Relaxed surfaces of ScBr2H (P63/mmc)

Miller indices refer to the conventional cell with roughly a = 3.6 Å, c = 14.0 Å. A slab's termination, or an adsorbate's site, needn't be the most stable one. Unless it was free, the lattice is the bulk crystal's, which may come from another functional.

A (0001) slab (4 Br, 2 H and 2 Sc atoms), relaxed in r2SCAN:
8
Lattice="3.6033 0 0 -1.8016 3.1205 0 0 0 25.7715" pbc="T T F"
Br 1.802 1.04 7.45
H 0 0 9.288
Sc 0 2.08 9.288
Br 1.802 1.04 11.126
Br 0 2.08 14.645
H 0 0 16.483
Sc 1.802 1.04 16.483
Br 0 2.08 18.321
